Relaxed structures from a DFT study of CH3C(O)2CHC(CH3)O adsorbed on Cu(111)

They can include metastable forms and reference structures, such as a clean host or a free molecule. Learned potentials proposed many of the starting structures, and made any amorphous part.

A slab (C5Cu64H7O3), relaxed in rev-vdW-DF2 with the first 32 atoms held:
79
Lattice="10.2041 0 0 -5.102 8.837 0 0 0 25" pbc="T T F"
Cu 1.276 0.736 6
Cu 3.826 0.736 6
Cu 6.378 0.736 6
Cu 8.929 0.736 6
Cu 0 2.946 6
Cu 2.551 2.946 6
Cu 5.102 2.946 6
Cu 7.653 2.946 6
Cu -1.276 5.155 6
Cu 1.275 5.155 6
Cu 3.826 5.155 6
Cu 6.378 5.155 6
Cu -2.551 7.364 6
Cu 0 7.364 6
Cu 2.551 7.364 6
Cu 5.102 7.364 6
Cu 0 0 8.083
Cu 2.551 0 8.083
Cu 5.102 0 8.083
Cu 7.653 0 8.083
Cu -1.276 2.209 8.083
Cu 1.275 2.209 8.083
Cu 3.826 2.209 8.083
Cu 6.378 2.209 8.083
Cu -2.551 4.418 8.083
Cu 0 4.418 8.083
Cu 2.551 4.418 8.083
Cu 5.102 4.418 8.083
Cu -3.827 6.628 8.083
Cu -1.276 6.628 8.083
Cu 1.276 6.628 8.083
Cu 3.826 6.628 8.083
Cu -0.018 1.483 10.135
Cu 2.537 1.488 10.14
Cu 5.074 1.481 10.137
Cu 1.264 3.705 10.136
Cu 6.365 3.687 10.147
Cu -0.023 5.906 10.146
Cu 1.249 8.111 10.122
Cu 3.823 8.102 10.144
Cu 7.623 1.496 10.153
Cu -1.3 3.695 10.152
Cu 3.819 3.717 10.172
Cu -2.58 5.897 10.184
Cu 2.563 5.9 10.162
Cu 5.094 5.903 10.18
Cu -3.835 8.104 10.167
Cu -1.332 8.09 10.193
Cu 6.337 0.735 12.202
Cu 1.262 0.816 12.183
Cu 3.79 0.75 12.208
Cu 8.898 0.773 12.177
Cu 5.055 2.885 12.192
Cu 7.634 2.861 12.247
Cu 0.017 2.959 12.17
Cu 2.531 2.972 12.199
Cu 6.336 5.1 12.176
Cu -1.18 5.224 12.198
Cu 1.283 5.186 12.186
Cu -0.016 7.409 12.206
Cu 2.492 7.419 12.186
Cu 5.021 7.488 12.213
Cu 3.754 5.226 12.312
Cu -2.57 7.395 12.351
O -2.37 4.406 13.563
O 5.06 5.088 13.765
O -4.015 7.149 13.764
C 5.664 6.088 14.593
C -2.453 4.668 14.9
H 3.809 7.141 14.882
H -0.385 4.367 15.358
C 6.778 5.456 15.398
C 4.599 6.691 15.503
H -1.4 2.928 15.571
C -1.374 4.022 15.707
H 4.154 5.907 16.133
H 5.04 7.468 16.143
H 6.784 5.653 16.471
H -1.475 4.252 16.775

A slab (C5Cu64H7O3), relaxed in rev-vdW-DF2 with the first 32 atoms held:
79
Lattice="10.2041 0 0 -5.102 8.837 0 0 0 25" pbc="T T F"
Cu 1.276 0.736 6
Cu 3.826 0.736 6
Cu 6.378 0.736 6
Cu 8.929 0.736 6
Cu 0 2.946 6
Cu 2.551 2.946 6
Cu 5.102 2.946 6
Cu 7.653 2.946 6
Cu -1.276 5.155 6
Cu 1.275 5.155 6
Cu 3.826 5.155 6
Cu 6.378 5.155 6
Cu -2.551 7.364 6
Cu 0 7.364 6
Cu 2.551 7.364 6
Cu 5.102 7.364 6
Cu 0 0 8.083
Cu 2.551 0 8.083
Cu 5.102 0 8.083
Cu 7.653 0 8.083
Cu -1.276 2.209 8.083
Cu 1.275 2.209 8.083
Cu 3.826 2.209 8.083
Cu 6.378 2.209 8.083
Cu -2.551 4.418 8.083
Cu 0 4.418 8.083
Cu 2.551 4.418 8.083
Cu 5.102 4.418 8.083
Cu -3.827 6.628 8.083
Cu -1.276 6.628 8.083
Cu 1.276 6.628 8.083
Cu 3.826 6.628 8.083
Cu 5.082 1.493 10.136
Cu 7.631 1.49 10.122
Cu -1.3 3.694 10.146
Cu 1.25 3.68 10.136
Cu 3.806 3.686 10.141
Cu 2.534 5.902 10.135
Cu -1.286 8.109 10.147
Cu 3.824 8.102 10.145
Cu -0.002 1.457 10.163
Cu 2.518 1.461 10.172
Cu 6.359 3.736 10.193
Cu -2.57 5.913 10.183
Cu -0.023 5.906 10.152
Cu 5.095 5.896 10.166
Cu -3.841 8.101 10.18
Cu 1.241 8.115 10.153
Cu 3.855 0.807 12.191
Cu 6.359 0.772 12.202
Cu 8.852 0.759 12.187
Cu -0.022 2.923 12.186
Cu 2.518 2.949 12.2
Cu 7.607 2.936 12.206
Cu 5.072 2.969 12.208
Cu -1.286 5.037 12.198
Cu 1.273 5.132 12.17
Cu 3.751 5.125 12.183
Cu -2.523 7.428 12.175
Cu 0.065 7.423 12.246
Cu 2.504 7.372 12.177
Cu 4.955 7.37 12.212
Cu 1.178 0.762 12.314
Cu 6.343 5.154 12.35
O -1.173 6.477 13.562
O 5.834 6.522 13.761
O -3.156 8.534 13.767
C -3.716 7.508 14.592
C -1.437 6.421 14.9
H 4.644 8.579 14.884
H -0.111 4.803 15.355
C -2.609 6.864 15.398
C 5.43 8.122 15.504
H 0.592 6.416 15.578
C -0.33 5.825 15.708
H 0.781 0.061 16.137
H 4.981 7.346 16.14
H -2.774 6.765 16.472
H -0.583 5.789 16.775

A slab (C5Cu64H7O3), relaxed in rev-vdW-DF2 with the first 32 atoms held:
79
Lattice="10.2041 0 0 -5.102 8.837 0 0 0 25" pbc="T T F"
Cu 1.276 0.736 6
Cu 3.826 0.736 6
Cu 6.378 0.736 6
Cu 8.929 0.736 6
Cu 0 2.946 6
Cu 2.551 2.946 6
Cu 5.102 2.946 6
Cu 7.653 2.946 6
Cu -1.276 5.155 6
Cu 1.275 5.155 6
Cu 3.826 5.155 6
Cu 6.378 5.155 6
Cu -2.551 7.364 6
Cu 0 7.364 6
Cu 2.551 7.364 6
Cu 5.102 7.364 6
Cu 0 0 8.083
Cu 2.551 0 8.083
Cu 5.102 0 8.083
Cu 7.653 0 8.083
Cu -1.276 2.209 8.083
Cu 1.275 2.209 8.083
Cu 3.826 2.209 8.083
Cu 6.378 2.209 8.083
Cu -2.551 4.418 8.083
Cu 0 4.418 8.083
Cu 2.551 4.418 8.083
Cu 5.102 4.418 8.083
Cu -3.827 6.628 8.083
Cu -1.276 6.628 8.083
Cu 1.276 6.628 8.083
Cu 3.826 6.628 8.083
Cu 0.004 1.491 10.088
Cu 2.541 1.49 10.119
Cu 7.614 1.477 10.15
Cu 1.254 3.69 10.133
Cu -2.582 5.892 10.138
Cu -0.032 5.893 10.13
Cu -1.308 8.112 10.132
Cu 5.095 1.472 10.158
Cu -1.313 3.662 10.185
Cu 3.811 3.731 10.161
Cu 6.378 3.67 10.183
Cu 2.529 5.919 10.194
Cu 5.066 5.925 10.208
Cu -3.874 8.1 10.16
Cu 1.258 8.098 10.18
Cu 3.794 8.096 10.173
Cu 9.024 0.799 12.044
Cu 3.769 0.741 12.188
Cu 1.317 0.774 12.166
Cu 6.241 0.757 12.243
Cu 0.023 2.973 12.21
Cu 2.526 2.953 12.189
Cu 5.047 2.962 12.196
Cu -1.335 5.136 12.208
Cu 1.179 5.127 12.165
Cu 6.365 5.145 12.19
Cu -0.123 7.321 12.169
Cu -2.587 7.358 12.193
Cu 3.787 5.139 12.297
Cu 2.417 7.312 12.304
Cu 5.111 7.476 12.337
Cu 7.591 2.918 12.371
O 2.001 8.662 13.732
O 8.534 1.687 13.755
O 3.407 6.186 14.008
C 8.197 0.437 14.378
C 4.356 8.37 14.357
C 4.373 6.961 14.462
H 0.11 0.033 14.823
H 5.755 5.321 14.751
C 5.47 6.27 15.234
H -3.844 6.902 15.357
C 7.792 0.72 15.829
H 6.917 1.384 15.815
H 5.074 6.023 16.234
H 2.422 8.618 16.334
H 8.611 1.213 16.37

A slab (C5Cu64H7O3), relaxed in rev-vdW-DF2 with the first 32 atoms held:
79
Lattice="10.2041 0 0 -5.102 8.837 0 0 0 25" pbc="T T F"
Cu 1.276 0.736 6
Cu 3.826 0.736 6
Cu 6.378 0.736 6
Cu 8.929 0.736 6
Cu 0 2.946 6
Cu 2.551 2.946 6
Cu 5.102 2.946 6
Cu 7.653 2.946 6
Cu -1.276 5.155 6
Cu 1.275 5.155 6
Cu 3.826 5.155 6
Cu 6.378 5.155 6
Cu -2.551 7.364 6
Cu 0 7.364 6
Cu 2.551 7.364 6
Cu 5.102 7.364 6
Cu 0 0 8.083
Cu 2.551 0 8.083
Cu 5.102 0 8.083
Cu 7.653 0 8.083
Cu -1.276 2.209 8.083
Cu 1.275 2.209 8.083
Cu 3.826 2.209 8.083
Cu 6.378 2.209 8.083
Cu -2.551 4.418 8.083
Cu 0 4.418 8.083
Cu 2.551 4.418 8.083
Cu 5.102 4.418 8.083
Cu -3.827 6.628 8.083
Cu -1.276 6.628 8.083
Cu 1.276 6.628 8.083
Cu 3.826 6.628 8.083
Cu -0.032 1.473 10.139
Cu 2.523 1.47 10.137
Cu 1.238 3.688 10.136
Cu 6.342 3.676 10.138
Cu -2.538 5.941 10.095
Cu -0.017 5.907 10.135
Cu 5.063 5.906 10.143
Cu 1.27 8.123 10.127
Cu 5.078 1.504 10.169
Cu 7.628 1.515 10.191
Cu -1.333 3.697 10.181
Cu 3.802 3.69 10.165
Cu 2.551 5.888 10.169
Cu -3.854 8.071 10.226
Cu -1.302 8.113 10.156
Cu 3.834 8.102 10.189
Cu 6.441 5.259 11.985
Cu 6.351 0.733 12.207
Cu 1.209 0.76 12.181
Cu 3.788 0.755 12.178
Cu 8.884 0.756 12.22
Cu 2.438 2.918 12.17
Cu -0.066 2.952 12.208
Cu -1.236 5.197 12.196
Cu 1.233 5.154 12.195
Cu 0.028 7.387 12.182
Cu 2.515 7.377 12.204
Cu 5.023 2.882 12.267
Cu 3.731 5.14 12.27
Cu -2.48 7.416 12.291
Cu 7.567 2.962 12.364
Cu 5.039 7.321 12.403
O 6.916 4.465 13.694
O 4.597 4.104 13.756
C 5.359 6.293 14.35
O -2.684 7.349 14.269
C 5.702 4.773 14.369
C -3.916 7.342 14.638
H 4.391 6.438 14.847
H 1.157 0.623 15.069
C -4.374 8.525 15.46
H 4.736 8.608 15.511
H 5.997 3.188 15.787
C 5.823 4.273 15.81
H 6.671 4.764 16.307
H 4.899 4.475 16.367
H -3.984 8.39 16.484

A slab (C5Cu64H7O3), relaxed in rev-vdW-DF2 with the first 32 atoms held:
79
Lattice="10.2041 0 0 -5.102 8.837 0 0 0 25" pbc="T T F"
Cu 1.276 0.736 6
Cu 3.826 0.736 6
Cu 6.378 0.736 6
Cu 8.929 0.736 6
Cu 0 2.946 6
Cu 2.551 2.946 6
Cu 5.102 2.946 6
Cu 7.653 2.946 6
Cu -1.276 5.155 6
Cu 1.275 5.155 6
Cu 3.826 5.155 6
Cu 6.378 5.155 6
Cu -2.551 7.364 6
Cu 0 7.364 6
Cu 2.551 7.364 6
Cu 5.102 7.364 6
Cu 0 0 8.083
Cu 2.551 0 8.083
Cu 5.102 0 8.083
Cu 7.653 0 8.083
Cu -1.276 2.209 8.083
Cu 1.275 2.209 8.083
Cu 3.826 2.209 8.083
Cu 6.378 2.209 8.083
Cu -2.551 4.418 8.083
Cu 0 4.418 8.083
Cu 2.551 4.418 8.083
Cu 5.102 4.418 8.083
Cu -3.827 6.628 8.083
Cu -1.276 6.628 8.083
Cu 1.276 6.628 8.083
Cu 3.826 6.628 8.083
Cu 1.258 3.682 10.14
Cu -2.569 5.905 10.131
Cu -0.032 5.896 10.129
Cu 2.522 5.897 10.126
Cu 5.086 5.909 10.136
Cu 1.257 8.104 10.125
Cu 3.809 8.114 10.137
Cu 0.011 1.485 10.155
Cu 2.565 1.474 10.203
Cu 5.082 1.488 10.181
Cu 7.631 1.491 10.16
Cu -1.336 3.674 10.182
Cu 3.813 3.689 10.152
Cu 6.363 3.689 10.163
Cu -3.835 8.134 10.162
Cu -1.283 8.138 10.183
Cu 6.453 0.667 12.149
Cu 8.945 0.743 12.183
Cu -0.075 2.97 12.189
Cu 2.476 3.054 12.208
Cu 5.028 3.087 12.185
Cu -1.319 5.16 12.203
Cu 1.23 5.181 12.19
Cu 3.787 5.233 12.178
Cu 6.358 5.241 12.177
Cu -0.024 7.297 12.191
Cu -2.574 7.362 12.189
Cu 2.556 7.35 12.177
Cu 5.085 7.394 12.212
Cu 1.242 0.736 12.272
Cu 3.857 0.697 12.35
Cu 7.606 2.948 12.386
O 5.36 0.542 13.749
O 2.717 1.739 13.698
O 6.094 2.777 13.781
C 5.638 1.659 14.584
H 7.657 0.995 14.931
C 3.122 2.108 14.944
H 1.489 3.436 15.345
C 4.411 2.082 15.358
C 6.778 1.279 15.53
C 1.989 2.568 15.81
H 1.233 1.771 15.898
H 6.481 0.427 16.157
H 7.041 2.133 16.17
H 4.6 2.434 16.374
H 2.33 2.85 16.813
